Relaxed structures from a DFT study of the reaction MoO2Cl2 → MoO2Cl* + Cl* (dissociative adsorption) on bare Al(111)

They can include metastable forms and reference structures, such as a clean host or a free molecule. Learned potentials proposed many of the starting structures, and made any amorphous part.

A slab (Al64Cl2MoO2), relaxed in r2SCAN+rVV10 with the first 32 atoms held:
69
Lattice="11.281 0 0 -5.6405 9.7696 0 0 0 22.5" pbc="T T F"
Al 0 1.628 6
Al 2.82 1.628 6
Al 5.64 1.628 6
Al 8.461 1.628 6
Al -1.41 4.071 6
Al 1.41 4.071 6
Al 4.23 4.071 6
Al 7.051 4.071 6
Al -2.82 6.513 6
Al 0 6.513 6
Al 2.82 6.513 6
Al 5.64 6.513 6
Al -4.23 8.956 6
Al -1.41 8.956 6
Al 1.41 8.956 6
Al 4.23 8.956 6
Al 1.41 0.814 8.303
Al 4.23 0.814 8.303
Al 7.051 0.814 8.303
Al 9.871 0.814 8.303
Al 0 3.257 8.303
Al 2.82 3.257 8.303
Al 5.64 3.257 8.303
Al 8.461 3.257 8.303
Al -1.41 5.699 8.303
Al 1.41 5.699 8.303
Al 4.23 5.699 8.303
Al 7.051 5.699 8.303
Al -2.82 8.141 8.303
Al 0 8.141 8.303
Al 2.82 8.141 8.303
Al 5.64 8.141 8.303
Al 4.214 2.476 10.491
Al 0.095 9.715 10.471
Al -2.859 9.767 10.49
Al -0.003 0.005 10.639
Al 8.459 0.018 10.62
Al 9.853 2.444 10.6
Al 1.389 2.454 10.599
Al -0.01 4.9 10.601
Al 2.814 4.884 10.639
Al 5.627 4.883 10.623
Al 8.452 4.89 10.6
Al -4.236 7.34 10.623
Al 1.394 7.32 10.62
Al 4.225 7.33 10.575
Al 7.033 2.433 10.67
Al -1.411 7.348 10.672
Al 4.392 0.718 12.462
Al -1.372 4.048 12.936
Al 2.798 6.544 12.876
Al 5.607 6.531 12.909
Al 1.257 9.044 12.934
Al 4.194 8.959 12.876
Al 0.02 1.626 12.984
Al 8.478 1.65 13.013
Al 4.264 3.761 12.97
Al 1.422 4.055 12.984
Al 7.049 4.118 12.974
Al -2.863 6.491 12.975
Al -0.011 6.488 13.015
Al -3.945 9.081 12.97
O 1.388 0.849 13.882
O 2.779 3.258 13.882
Al 6.026 1.896 14.15
Al -1.45 8.486 14.154
Mo 3.336 1.331 14.548
Cl 5.112 2.199 16.176
Cl -2.171 9.13 16.177

A slab (Al64Cl2MoO2, net moment 2.4 μB), relaxed in r2SCAN+rVV10 with the first 32 atoms held:
69
Lattice="11.281 0 0 -5.6405 9.7696 0 0 0 22.5" pbc="T T F"
Al 0 1.628 6
Al 2.82 1.628 6
Al 5.64 1.628 6
Al 8.461 1.628 6
Al -1.41 4.071 6
Al 1.41 4.071 6
Al 4.23 4.071 6
Al 7.051 4.071 6
Al -2.82 6.513 6
Al 0 6.513 6
Al 2.82 6.513 6
Al 5.64 6.513 6
Al -4.23 8.956 6
Al -1.41 8.956 6
Al 1.41 8.956 6
Al 4.23 8.956 6
Al 1.41 0.814 8.303
Al 4.23 0.814 8.303
Al 7.051 0.814 8.303
Al 9.871 0.814 8.303
Al 0 3.257 8.303
Al 2.82 3.257 8.303
Al 5.64 3.257 8.303
Al 8.461 3.257 8.303
Al -1.41 5.699 8.303
Al 1.41 5.699 8.303
Al 4.23 5.699 8.303
Al 7.051 5.699 8.303
Al -2.82 8.141 8.303
Al 0 8.141 8.303
Al 2.82 8.141 8.303
Al 5.64 8.141 8.303
Al 4.219 2.47 10.523
Al 0.061 9.734 10.478
Al -2.849 9.767 10.524
Al 8.437 0.022 10.623
Al 11.272 0.01 10.627
Al 9.855 2.443 10.589
Al 1.396 2.451 10.607
Al -0.009 4.899 10.589
Al 2.807 4.888 10.628
Al 5.633 4.891 10.599
Al 8.459 4.886 10.583
Al 1.379 7.337 10.623
Al 4.207 7.34 10.567
Al 7.042 7.331 10.598
Al 7.033 2.434 10.66
Al -1.412 7.346 10.659
Al 4.379 0.73 12.535
Al 4.269 3.92 12.935
Al -1.356 4.04 12.917
Al 7.064 4.134 12.937
Al -2.869 6.471 12.937
Al 5.599 6.538 12.889
Al 2.786 6.567 12.865
Al -4.081 8.997 12.933
Al 4.169 8.96 12.865
Al 0.042 1.617 12.968
Al 8.518 1.649 12.988
Al 1.44 4.044 12.968
Al 0.011 6.456 12.987
Al 1.184 9.087 12.981
O 1.36 0.768 13.89
O 2.832 3.33 13.895
Al 6.082 1.954 14.094
Al -1.473 8.412 14.089
Mo 3.21 1.41 14.657
Cl 5.112 2.275 16.115
Cl -2.232 9.101 16.11

A slab (Al64Cl2MoO2), relaxed in r2SCAN+rVV10 with the first 32 atoms held:
69
Lattice="11.281 0 0 -5.6405 9.7696 0 0 0 22.5" pbc="T T F"
Al 0 1.628 6
Al 2.82 1.628 6
Al 5.641 1.628 6
Al 8.461 1.628 6
Al -1.41 4.071 6
Al 1.41 4.071 6
Al 4.23 4.071 6
Al 7.051 4.071 6
Al -2.82 6.513 6
Al 0 6.513 6
Al 2.82 6.513 6
Al 5.641 6.513 6
Al -4.23 8.956 6
Al -1.41 8.956 6
Al 1.41 8.956 6
Al 4.23 8.956 6
Al 1.41 0.814 8.303
Al 4.23 0.814 8.303
Al 7.051 0.814 8.303
Al 9.871 0.814 8.303
Al 0 3.257 8.303
Al 2.82 3.257 8.303
Al 5.64 3.257 8.303
Al 8.461 3.257 8.303
Al -1.41 5.699 8.303
Al 1.41 5.699 8.303
Al 4.23 5.699 8.303
Al 7.051 5.699 8.303
Al -2.82 8.141 8.303
Al 0 8.141 8.303
Al 2.82 8.141 8.303
Al 5.641 8.141 8.303
Al 2.796 0.032 10.599
Al 11.265 0.017 10.58
Al -1.398 2.449 10.561
Al 4.209 2.426 10.615
Al 1.436 2.466 10.633
Al 7.063 2.453 10.553
Al 0.026 4.866 10.58
Al 2.796 4.873 10.579
Al 5.632 4.882 10.56
Al 8.451 4.881 10.56
Al -1.419 7.303 10.557
Al 1.404 7.345 10.583
Al 4.23 7.345 10.569
Al 7.027 7.335 10.551
Al 0.004 9.761 10.58
Al 2.787 9.765 10.608
Al 5.759 1.715 12.838
Al 8.559 1.693 12.85
Al 4.234 4.107 12.837
Al -2.889 6.455 12.818
Al 2.853 6.547 12.808
Al -1.56 8.813 12.816
Al 0.057 1.642 12.886
Al -1.393 4.088 12.854
Al 7.066 4.099 12.868
Al 0.011 6.465 12.869
Al 5.627 6.535 12.88
Al -4.295 8.951 12.859
Al 4.225 8.985 12.902
Al 2.887 1.628 13.273
Al 1.436 4.084 13.259
Al 1.529 9.047 13.372
O -0.021 8.093 13.687
Mo 4.875 0.42 14.739
O 3.389 1.402 15.02
Cl 1.337 4.335 15.431
Cl 1.377 9.557 15.758
